Relaxed structures from a DFT study of interstitial H at the 1/2⟨110⟩ edge dislocation in Cu (Fm-3m)

They can include metastable forms and reference structures, such as a clean host or a free molecule. Learned potentials proposed many of the starting structures, and made any amorphous part.

The defect in the dipole's cell (Cu744H), relaxed in PBEsol with the first 496 atoms held:
745
Lattice="39.2928 0 0 0.0652 24.6673 2.1821 0 0 8.7284" pbc="T T T"
Cu 5.089 1.185 0.643
Cu 7.713 1.241 0.63
Cu 12.999 1.242 0.629
Cu 15.63 1.194 0.639
Cu 10.354 1.254 0.627
Cu 18.799 7.198 0.646
Cu 20.872 0.974 0.684
Cu 39.145 0.963 0.687
Cu 2.47 1.083 0.664
Cu 18.251 1.096 0.66
Cu 4.413 7.314 0.707
Cu 16.393 7.328 0.745
Cu 6.801 7.376 0.841
Cu 14.007 7.36 0.882
Cu 9.194 7.347 0.952
Cu 11.606 7.337 0.968
Cu 11.69 3.262 1.247
Cu 1.09 3.043 1.344
Cu 19.637 3.057 1.338
Cu 3.714 3.163 1.313
Cu 6.355 3.248 1.277
Cu 14.358 3.248 1.267
Cu 17.007 3.177 1.303
Cu 9.016 3.266 1.251
Cu 25.071 9.005 1.345
Cu 35.009 8.998 1.342
Cu 35.184 2.846 1.381
Cu 22.25 2.94 1.364
Cu 24.846 2.852 1.379
Cu 37.776 2.931 1.367
Cu 22.6 9.085 1.366
Cu 37.483 9.075 1.36
Cu 0.648 9.191 1.385
Cu 20.147 9.207 1.397
Cu 3.089 9.328 1.43
Cu 17.708 9.346 1.448
Cu 5.526 9.432 1.498
Cu 15.269 9.433 1.52
Cu 0.508 15.44 1.487
Cu 20.303 15.45 1.482
Cu 2.964 15.559 1.514
Cu 5.437 15.64 1.531
Cu 15.375 15.643 1.532
Cu 17.848 15.568 1.511
Cu 7.921 15.679 1.546
Cu 12.893 15.679 1.548
Cu 10.399 9.442 1.607
Cu 12.832 9.444 1.587
Cu 7.966 9.455 1.571
Cu 10.407 15.689 1.554
Cu 10.356 5.27 1.825
Cu 13.034 5.269 1.841
Cu 4.961 5.233 1.935
Cu 15.742 5.24 1.909
Cu 7.671 5.276 1.856
Cu 21.044 5.02 2.031
Cu 38.989 5.01 2.039
Cu 2.3 5.124 2.001
Cu 18.425 5.138 1.986
Cu 28.745 4.833 2.072
Cu 31.298 4.831 2.073
Cu 23.625 4.925 2.056
Cu 26.189 4.862 2.068
Cu 33.853 4.858 2.071
Cu 36.414 4.918 2.061
Cu 21.429 11.22 2.137
Cu 38.665 11.208 2.132
Cu 1.818 11.341 2.164
Cu 18.982 11.357 2.171
Cu 4.266 11.46 2.203
Cu 6.72 11.522 2.248
Cu 16.533 11.468 2.212
Cu 1.288 23.669 2.191
Cu 19.561 23.681 2.189
Cu 3.9 23.779 2.171
Cu 16.947 23.789 2.17
Cu 6.506 23.856 2.16
Cu 9.114 23.892 2.158
Cu 11.727 23.894 2.159
Cu 14.338 23.862 2.16
Cu 9.175 11.532 2.286
Cu 11.625 11.528 2.291
Cu 14.078 11.518 2.26
Cu 1.626 17.575 2.27
Cu 19.193 17.585 2.266
Cu 4.123 17.67 2.273
Cu 6.636 17.729 2.274
Cu 14.188 17.732 2.275
Cu 16.699 17.677 2.273
Cu 9.154 17.755 2.276
Cu 11.671 17.755 2.277
Cu 3.779 1.138 2.835
Cu 6.399 1.22 2.817
Cu 14.316 1.224 2.814
Cu 16.941 1.15 2.831
Cu 9.031 1.251 2.81
Cu 11.678 1.251 2.809
Cu 24.998 6.94 2.784
Cu 27.512 6.899 2.781
Cu 30.03 6.886 2.78
Cu 32.547 6.896 2.782
Cu 35.064 6.934 2.784
Cu 22.495 7.017 2.787
Cu 37.572 7.008 2.784
Cu 0.765 7.115 2.794
Cu 20.02 7.13 2.805
Cu 3.209 7.248 2.841
Cu 22.18 0.915 2.877
Cu 37.838 0.906 2.879
Cu 1.16 1.023 2.858
Cu 19.562 1.036 2.854
Cu 17.591 7.269 2.869
Cu 0.561 13.357 2.907
Cu 20.244 13.369 2.907
Cu 3.01 13.484 2.937
Cu 17.794 13.494 2.938
Cu 5.608 7.36 2.953
Cu 15.2 7.36 2.996
Cu 5.47 13.57 2.965
Cu 7.936 13.607 2.993
Cu 10.403 13.612 3.007
Cu 12.869 13.604 2.997
Cu 15.334 13.572 2.97
Cu 2.738 19.674 3.008
Cu 18.099 19.684 3.009
Cu 5.306 19.753 2.991
Cu 7.864 19.8 2.985
Cu 10.417 19.815 2.985
Cu 12.971 19.803 2.987
Cu 15.529 19.76 2.993
Cu 12.81 7.347 3.118
Cu 7.995 7.365 3.088
Cu 10.399 7.336 3.155
Cu 7.683 3.263 3.444
Cu 10.353 3.264 3.428
Cu 13.026 3.259 3.437
Cu 20.946 2.996 3.534
Cu 39.077 2.984 3.539
Cu 2.4 3.104 3.512
Cu 18.324 3.12 3.504
Cu 5.032 3.214 3.477
Cu 15.685 3.222 3.467
Cu 23.833 9.04 3.537
Cu 26.311 8.982 3.518
Cu 33.767 8.975 3.517
Cu 36.248 9.031 3.533
Cu 23.549 2.892 3.555
Cu 36.479 2.884 3.558
Cu 21.371 9.142 3.562
Cu 38.715 9.129 3.553
Cu 1.87 9.259 3.587
Cu 18.926 9.278 3.602
Cu 4.307 9.389 3.643
Cu 14.05 9.445 3.74
Cu 16.489 9.4 3.664
Cu 6.747 9.452 3.719
Cu 1.733 15.503 3.684
Cu 19.077 15.513 3.68
Cu 4.199 15.605 3.705
Cu 16.613 15.611 3.704
Cu 6.678 15.664 3.721
Cu 9.164 15.687 3.733
Cu 11.65 15.686 3.735
Cu 14.135 15.665 3.723
Cu 1.356 21.648 3.703
Cu 19.487 21.659 3.703
Cu 3.956 21.751 3.683
Cu 6.545 21.821 3.673
Cu 14.296 21.827 3.674
Cu 16.885 21.76 3.683
Cu 9.128 21.856 3.671
Cu 11.711 21.858 3.672
Cu 9.183 9.448 3.778
Cu 11.615 9.441 3.786
Cu 9.018 5.274 4.016
Cu 11.693 5.269 4.009
Cu 17.093 5.196 4.133
Cu 6.315 5.265 4.074
Cu 14.385 5.262 4.051
Cu 24.909 4.889 4.246
Cu 35.132 4.884 4.25
Cu 22.338 4.968 4.228
Cu 37.699 4.961 4.234
Cu 0.993 5.065 4.204
Cu 19.741 5.077 4.194
Cu 3.622 5.183 4.154
Cu 27.468 4.844 4.253
Cu 30.021 4.828 4.255
Cu 32.575 4.841 4.255
Cu 37.438 11.149 4.3
Cu 22.654 11.16 4.304
Cu 0.595 11.273 4.329
Cu 20.205 11.288 4.336
Cu 5.203 23.822 4.347
Cu 15.642 23.831 4.346
Cu 7.809 23.879 4.34
Cu 10.42 23.897 4.341
Cu 13.033 23.882 4.341
Cu 3.041 11.406 4.365
Cu 17.758 11.419 4.373
Cu 5.492 11.499 4.407
Cu 15.305 11.501 4.418
Cu 20.87 23.62 4.383
Cu 39.272 23.609 4.384
Cu 2.595 23.727 4.363
Cu 18.253 23.739 4.361
Cu 7.948 11.531 4.452
Cu 10.4 11.53 4.475
Cu 12.851 11.526 4.461
Cu 2.872 17.626 4.455
Cu 17.949 17.636 4.453
Cu 5.379 17.704 4.455
Cu 7.895 17.745 4.457
Cu 12.93 17.747 4.459
Cu 15.445 17.709 4.456
Cu 10.413 17.758 4.459
Cu 20.872 0.974 5.048
Cu 2.47 1.083 5.029
Cu 18.251 1.096 5.024
Cu 5.089 1.185 5.007
Cu 7.713 1.241 4.994
Cu 12.999 1.242 4.993
Cu 15.63 1.194 5.003
Cu 10.354 1.254 4.991
Cu 26.254 6.915 4.964
Cu 28.771 6.889 4.962
Cu 31.288 6.888 4.963
Cu 33.806 6.911 4.966
Cu 23.744 6.974 4.967
Cu 36.32 6.966 4.966
Cu 21.253 7.069 4.975
Cu 38.819 7.058 4.969
Cu 1.993 7.179 4.992
Cu 18.799 7.198 5.011
Cu 39.145 0.963 5.051
Cu 4.413 7.314 5.071
Cu 16.393 7.328 5.109
Cu 1.784 13.423 5.105
Cu 19.02 13.436 5.105
Cu 4.239 13.533 5.133
Cu 16.565 13.54 5.136
Cu 6.801 7.376 5.206
Cu 14.007 7.36 5.246
Cu 6.703 13.594 5.162
Cu 9.17 13.612 5.185
Cu 11.636 13.61 5.187
Cu 14.101 13.593 5.167
Cu 1.447 19.623 5.204
Cu 19.391 19.634 5.205
Cu 4.023 19.717 5.18
Cu 16.812 19.727 5.182
Cu 6.586 19.781 5.169
Cu 9.141 19.811 5.166
Cu 11.694 19.812 5.167
Cu 14.249 19.785 5.171
Cu 9.194 7.347 5.316
Cu 11.606 7.337 5.332
Cu 6.355 3.248 5.641
Cu 14.358 3.248 5.632
Cu 9.016 3.266 5.615
Cu 11.69 3.262 5.612
Cu 35.184 2.846 5.746
Cu 22.25 2.94 5.728
Cu 24.846 2.852 5.743
Cu 37.776 2.931 5.731
Cu 1.09 3.043 5.708
Cu 19.637 3.057 5.702
Cu 3.714 3.163 5.677
Cu 17.007 3.177 5.668
Cu 25.071 9.005 5.709
Cu 35.009 8.998 5.707
Cu 22.6 9.085 5.73
Cu 37.483 9.075 5.724
Cu 0.648 9.191 5.75
Cu 20.147 9.207 5.761
Cu 3.089 9.328 5.794
Cu 17.708 9.346 5.812
Cu 20.303 15.45 5.846
Cu 5.526 9.432 5.862
Cu 15.269 9.433 5.884
Cu 7.966 9.455 5.936
Cu 0.508 15.44 5.851
Cu 2.964 15.559 5.878
Cu 5.437 15.64 5.896
Cu 15.375 15.643 5.896
Cu 17.848 15.568 5.875
Cu 7.921 15.679 5.91
Cu 10.407 15.689 5.918
Cu 12.893 15.679 5.912
Cu 2.658 21.703 5.874
Cu 18.184 21.713 5.874
Cu 5.251 21.791 5.859
Cu 7.837 21.843 5.854
Cu 13.003 21.847 5.855
Cu 15.589 21.798 5.86
Cu 10.42 21.861 5.854
Cu 10.399 9.442 5.971
Cu 12.832 9.444 5.951
Cu 7.671 5.276 6.22
Cu 10.356 5.27 6.189
Cu 13.034 5.268 6.205
Cu 18.425 5.138 6.35
Cu 4.961 5.233 6.299
Cu 15.742 5.24 6.273
Cu 28.745 4.833 6.436
Cu 31.298 4.831 6.437
Cu 23.625 4.925 6.421
Cu 26.189 4.862 6.432
Cu 33.853 4.858 6.435
Cu 36.414 4.918 6.425
Cu 21.044 5.02 6.395
Cu 38.989 5.01 6.403
Cu 2.3 5.124 6.365
Cu 21.429 11.22 6.501
Cu 38.665 11.208 6.496
Cu 1.818 11.341 6.528
Cu 18.982 11.357 6.535
Cu 3.9 23.779 6.536
Cu 16.947 23.789 6.534
Cu 6.506 23.856 6.524
Cu 9.114 23.892 6.523
Cu 11.727 23.894 6.523
Cu 14.338 23.862 6.525
Cu 4.266 11.46 6.567
Cu 6.72 11.522 6.612
Cu 9.175 11.532 6.65
Cu 14.078 11.518 6.624
Cu 16.533 11.468 6.577
Cu 1.626 17.575 6.634
Cu 19.193 17.585 6.631
Cu 4.123 17.67 6.637
Cu 6.636 17.729 6.638
Cu 14.188 17.732 6.639
Cu 16.699 17.677 6.637
Cu 9.154 17.755 6.641
Cu 11.671 17.755 6.642
Cu 1.288 23.669 6.555
Cu 19.561 23.681 6.553
Cu 11.625 11.528 6.655
Cu 24.998 6.94 7.148
Cu 27.512 6.899 7.145
Cu 30.03 6.886 7.144
Cu 32.547 6.896 7.146
Cu 35.064 6.934 7.148
Cu 37.572 7.008 7.148
Cu 22.18 0.915 7.241
Cu 37.838 0.906 7.243
Cu 1.16 1.023 7.222
Cu 19.562 1.036 7.218
Cu 3.779 1.138 7.199
Cu 6.399 1.22 7.181
Cu 14.316 1.224 7.178
Cu 16.941 1.15 7.195
Cu 9.031 1.251 7.173
Cu 11.678 1.251 7.173
Cu 22.495 7.017 7.151
Cu 0.765 7.115 7.157
Cu 20.02 7.13 7.168
Cu 3.209 7.248 7.204
Cu 17.591 7.269 7.233
Cu 5.608 7.36 7.316
Cu 0.561 13.357 7.271
Cu 20.244 13.369 7.271
Cu 3.01 13.484 7.302
Cu 17.794 13.494 7.303
Cu 5.47 13.57 7.33
Cu 15.334 13.572 7.334
Cu 7.864 19.8 7.349
Cu 10.417 19.815 7.349
Cu 15.2 7.36 7.36
Cu 7.936 13.607 7.357
Cu 10.403 13.612 7.371
Cu 12.869 13.604 7.362
Cu 2.738 19.674 7.372
Cu 18.099 19.684 7.374
Cu 5.306 19.753 7.355
Cu 12.971 19.803 7.351
Cu 15.529 19.76 7.357
Cu 10.399 7.336 7.519
Cu 12.809 7.347 7.482
Cu 7.995 7.365 7.452
Cu 5.032 3.214 7.841
Cu 15.685 3.222 7.83
Cu 7.683 3.263 7.808
Cu 10.353 3.264 7.792
Cu 13.026 3.259 7.801
Cu 23.549 2.892 7.919
Cu 36.479 2.884 7.921
Cu 20.946 2.996 7.898
Cu 39.077 2.984 7.902
Cu 2.4 3.104 7.875
Cu 18.324 3.12 7.868
Cu 23.833 9.04 7.901
Cu 26.311 8.982 7.882
Cu 33.767 8.975 7.881
Cu 36.248 9.031 7.896
Cu 21.371 9.142 7.926
Cu 38.715 9.129 7.917
Cu 1.87 9.259 7.951
Cu 18.926 9.278 7.965
Cu 4.307 9.389 8.007
Cu 16.489 9.4 8.028
Cu 1.733 15.503 8.049
Cu 19.077 15.513 8.045
Cu 3.956 21.751 8.048
Cu 6.545 21.821 8.037
Cu 14.296 21.827 8.038
Cu 16.885 21.76 8.048
Cu 9.128 21.856 8.036
Cu 11.711 21.858 8.036
Cu 9.183 9.448 8.142
Cu 14.05 9.445 8.104
Cu 6.747 9.452 8.083
Cu 4.199 15.605 8.07
Cu 16.613 15.611 8.069
Cu 6.678 15.664 8.086
Cu 9.164 15.687 8.098
Cu 11.65 15.686 8.099
Cu 14.135 15.665 8.088
Cu 1.356 21.648 8.067
Cu 19.487 21.659 8.067
Cu 11.615 9.441 8.15
Cu 6.315 5.265 8.438
Cu 9.018 5.274 8.38
Cu 11.693 5.269 8.373
Cu 14.385 5.262 8.414
Cu 3.622 5.183 8.518
Cu 17.093 5.196 8.497
Cu 27.468 4.844 8.616
Cu 30.021 4.828 8.618
Cu 32.575 4.841 8.619
Cu 24.909 4.889 8.609
Cu 35.132 4.884 8.613
Cu 22.338 4.968 8.592
Cu 37.699 4.961 8.597
Cu 0.993 5.065 8.568
Cu 19.741 5.077 8.558
Cu 37.438 11.149 8.663
Cu 22.654 11.16 8.668
Cu 0.595 11.273 8.693
Cu 20.205 11.288 8.699
Cu 3.041 11.406 8.729
Cu 17.758 11.419 8.737
Cu 20.87 23.62 8.748
Cu 39.272 23.609 8.749
Cu 2.595 23.727 8.727
Cu 18.253 23.739 8.725
Cu 5.203 23.822 8.711
Cu 15.642 23.831 8.711
Cu 7.809 23.879 8.705
Cu 10.42 23.897 8.706
Cu 13.033 23.882 8.706
Cu 5.492 11.499 8.771
Cu 7.948 11.531 8.816
Cu 10.4 11.53 8.839
Cu 12.851 11.526 8.825
Cu 15.305 11.501 8.782
Cu 2.872 17.626 8.82
Cu 17.949 17.636 8.818
Cu 5.379 17.704 8.82
Cu 7.895 17.745 8.822
Cu 12.93 17.747 8.823
Cu 15.445 17.709 8.821
Cu 10.413 17.758 8.824
Cu 26.254 6.915 9.328
Cu 28.771 6.889 9.326
Cu 31.288 6.888 9.327
Cu 33.806 6.911 9.329
Cu 23.744 6.974 9.331
Cu 36.32 6.966 9.33
Cu 21.253 7.069 9.338
Cu 38.819 7.058 9.332
Cu 1.993 7.179 9.356
Cu 1.784 13.423 9.47
Cu 19.02 13.436 9.47
Cu 4.239 13.533 9.498
Cu 16.565 13.54 9.501
Cu 6.703 13.594 9.527
Cu 9.17 13.612 9.549
Cu 14.101 13.593 9.532
Cu 4.023 19.717 9.545
Cu 16.812 19.727 9.546
Cu 6.586 19.781 9.534
Cu 9.141 19.811 9.531
Cu 11.694 19.812 9.532
Cu 14.249 19.785 9.536
Cu 11.636 13.61 9.552
Cu 1.447 19.623 9.568
Cu 19.391 19.634 9.57
Cu 2.658 21.703 10.239
Cu 18.184 21.713 10.239
Cu 5.251 21.791 10.224
Cu 7.837 21.843 10.218
Cu 13.003 21.847 10.22
Cu 15.589 21.798 10.224
Cu 10.42 21.861 10.219
Cu 26.095 0.789 0.714
Cu 28.707 0.752 0.714
Cu 31.319 0.751 0.715
Cu 33.928 0.784 0.715
Cu 23.486 0.864 0.704
Cu 36.534 0.856 0.705
Cu 27.552 8.965 1.329
Cu 30.038 8.953 1.321
Cu 32.525 8.961 1.328
Cu 27.433 2.801 1.384
Cu 30.016 2.783 1.385
Cu 32.599 2.797 1.385
Cu 25.177 15.215 1.363
Cu 34.926 15.205 1.37
Cu 22.741 15.31 1.433
Cu 37.362 15.303 1.439
Cu 28.827 17.284 1.902
Cu 31.278 17.274 1.907
Cu 26.442 17.283 2.008
Cu 33.661 17.269 2.022
Cu 28.811 11.031 2.053
Cu 31.277 11.028 2.054
Cu 33.745 11.045 2.075
Cu 23.882 11.111 2.106
Cu 26.345 11.053 2.075
Cu 36.21 11.102 2.103
Cu 24.058 17.325 2.144
Cu 36.045 17.319 2.158
Cu 21.65 17.46 2.234
Cu 38.458 17.452 2.242
Cu 27.429 23.409 2.245
Cu 30.076 23.39 2.245
Cu 32.721 23.404 2.245
Cu 24.8 23.46 2.235
Cu 35.346 23.453 2.234
Cu 22.18 23.56 2.213
Cu 37.964 23.55 2.213
H 30.063 18.424 2.58
Cu 25.141 13.147 2.825
Cu 27.596 13.115 2.782
Cu 30.048 13.107 2.765
Cu 32.501 13.108 2.785
Cu 34.957 13.137 2.827
Cu 30.013 0.747 2.897
Cu 24.79 0.822 2.893
Cu 27.4 0.766 2.897
Cu 32.625 0.763 2.898
Cu 35.231 0.815 2.894
Cu 22.69 13.236 2.87
Cu 37.408 13.226 2.871
Cu 0.149 19.568 3.039
Cu 20.691 19.578 3.041
Cu 23.331 19.458 3.098
Cu 36.809 19.451 3.091
Cu 26.03 19.386 3.182
Cu 28.674 19.396 3.24
Cu 31.468 19.388 3.236
Cu 34.116 19.376 3.173
Cu 28.795 8.957 3.506
Cu 31.281 8.954 3.506
Cu 26.397 15.197 3.507
Cu 28.833 15.194 3.458
Cu 31.268 15.188 3.461
Cu 33.706 15.186 3.514
Cu 26.14 2.822 3.565
Cu 28.725 2.788 3.567
Cu 31.307 2.786 3.568
Cu 33.891 2.818 3.567
Cu 36.145 15.244 3.589
Cu 23.958 15.253 3.582
Cu 21.523 15.38 3.642
Cu 38.58 15.371 3.648
Cu 22.105 21.537 3.733
Cu 38.034 21.528 3.731
Cu 24.738 21.432 3.769
Cu 27.389 21.398 3.802
Cu 30.075 21.382 3.807
Cu 32.757 21.39 3.799
Cu 35.404 21.424 3.766
Cu 27.63 17.283 4.14
Cu 30.052 17.29 4.107
Cu 27.578 11.04 4.245
Cu 30.044 11.029 4.233
Cu 32.511 11.034 4.245
Cu 32.473 17.27 4.15
Cu 25.113 11.076 4.273
Cu 34.977 11.068 4.271
Cu 25.247 17.288 4.259
Cu 34.855 17.277 4.275
Cu 22.857 17.388 4.381
Cu 37.248 17.382 4.391
Cu 0.392 17.517 4.444
Cu 20.426 17.526 4.438
Cu 26.111 23.429 4.425
Cu 28.752 23.397 4.427
Cu 31.399 23.394 4.427
Cu 34.037 23.423 4.424
Cu 23.49 23.505 4.407
Cu 36.655 23.497 4.407
Cu 26.37 13.126 4.984
Cu 28.823 13.113 4.952
Cu 31.273 13.109 4.953
Cu 33.728 13.117 4.987
Cu 23.915 13.183 5.031
Cu 36.183 13.174 5.032
Cu 31.319 0.749 5.079
Cu 26.096 0.787 5.078
Cu 28.706 0.751 5.078
Cu 33.927 0.782 5.079
Cu 23.486 0.864 5.068
Cu 36.534 0.856 5.07
Cu 21.466 13.3 5.072
Cu 38.631 13.289 5.072
Cu 22.002 19.518 5.247
Cu 38.134 19.509 5.243
Cu 24.674 19.413 5.321
Cu 35.471 19.404 5.311
Cu 27.384 19.375 5.401
Cu 30.071 19.379 5.428
Cu 32.76 19.366 5.395
Cu 30.051 15.202 5.636
Cu 27.433 2.8 5.748
Cu 30.016 2.782 5.749
Cu 32.599 2.797 5.749
Cu 27.552 8.966 5.693
Cu 30.038 8.954 5.686
Cu 32.524 8.962 5.693
Cu 25.179 15.215 5.726
Cu 27.617 15.195 5.661
Cu 32.485 15.185 5.666
Cu 34.924 15.205 5.733
Cu 22.741 15.311 5.797
Cu 37.362 15.303 5.803
Cu 23.421 21.479 5.933
Cu 36.72 21.471 5.93
Cu 20.794 21.599 5.899
Cu 39.344 21.589 5.898
Cu 26.063 21.402 5.969
Cu 28.734 21.383 5.985
Cu 31.414 21.379 5.984
Cu 34.082 21.394 5.965
Cu 28.843 17.307 6.274
Cu 31.263 17.3 6.279
Cu 28.811 11.033 6.418
Cu 31.277 11.03 6.418
Cu 33.744 11.046 6.439
Cu 26.345 11.053 6.439
Cu 26.443 17.279 6.373
Cu 33.659 17.265 6.388
Cu 23.882 11.111 6.47
Cu 36.209 11.102 6.468
Cu 24.058 17.326 6.508
Cu 36.044 17.32 6.522
Cu 21.65 17.46 6.599
Cu 38.458 17.452 6.607
Cu 27.431 23.405 6.606
Cu 30.076 23.388 6.609
Cu 32.719 23.4 6.607
Cu 24.8 23.46 6.599
Cu 35.346 23.453 6.599
Cu 22.18 23.56 6.578
Cu 37.964 23.551 6.578
Cu 27.596 13.116 7.147
Cu 30.048 13.113 7.13
Cu 32.501 13.109 7.149
Cu 25.142 13.147 7.189
Cu 34.956 13.138 7.192
Cu 22.69 13.236 7.234
Cu 37.408 13.226 7.235
Cu 30.013 0.746 7.261
Cu 24.791 0.821 7.256
Cu 27.4 0.766 7.261
Cu 32.624 0.762 7.262
Cu 35.23 0.814 7.258
Cu 0.15 19.568 7.403
Cu 20.69 19.578 7.406
Cu 26.026 19.385 7.54
Cu 34.12 19.376 7.531
Cu 23.329 19.459 7.462
Cu 36.812 19.451 7.455
Cu 28.727 19.376 7.596
Cu 31.415 19.37 7.593
Cu 28.833 15.198 7.822
Cu 31.268 15.193 7.825
Cu 26.14 2.822 7.929
Cu 28.725 2.787 7.931
Cu 31.307 2.786 7.932
Cu 33.891 2.818 7.931
Cu 28.795 8.957 7.87
Cu 31.281 8.955 7.87
Cu 26.398 15.198 7.871
Cu 33.705 15.188 7.878
Cu 23.959 15.253 7.946
Cu 36.144 15.245 7.953
Cu 21.523 15.38 8.007
Cu 38.58 15.371 8.012
Cu 24.74 21.431 8.134
Cu 35.402 21.423 8.13
Cu 22.105 21.537 8.097
Cu 38.034 21.528 8.095
Cu 27.396 21.388 8.158
Cu 30.074 21.381 8.169
Cu 32.751 21.38 8.156
Cu 30.053 17.299 8.432
Cu 27.642 17.293 8.491
Cu 32.461 17.281 8.501
Cu 27.578 11.039 8.609
Cu 30.044 11.029 8.597
Cu 32.511 11.033 8.609
Cu 25.113 11.077 8.637
Cu 34.978 11.068 8.635
Cu 25.253 17.288 8.623
Cu 34.849 17.278 8.638
Cu 22.86 17.389 8.744
Cu 37.245 17.383 8.755
Cu 0.39 17.517 8.808
Cu 20.427 17.526 8.802
Cu 26.115 23.426 8.787
Cu 28.751 23.395 8.791
Cu 31.4 23.393 8.791
Cu 34.033 23.42 8.786
Cu 23.49 23.504 8.771
Cu 36.654 23.496 8.771
Cu 26.369 13.127 9.348
Cu 28.822 13.111 9.315
Cu 31.275 13.107 9.317
Cu 33.729 13.118 9.351
Cu 23.914 13.183 9.395
Cu 36.184 13.174 9.396
Cu 21.466 13.3 9.436
Cu 38.631 13.289 9.436
Cu 22.002 19.517 9.612
Cu 38.134 19.508 9.607
Cu 24.673 19.412 9.684
Cu 27.365 19.38 9.746
Cu 30.071 19.392 9.748
Cu 32.779 19.37 9.739
Cu 35.471 19.404 9.675
Cu 27.616 15.195 10.023
Cu 30.051 15.189 9.996
Cu 32.487 15.185 10.027
Cu 26.064 21.404 10.332
Cu 28.728 21.388 10.35
Cu 31.421 21.384 10.348
Cu 34.081 21.396 10.328
Cu 23.42 21.478 10.297
Cu 36.721 21.471 10.294
Cu 20.793 21.599 10.263
Cu 39.344 21.589 10.262
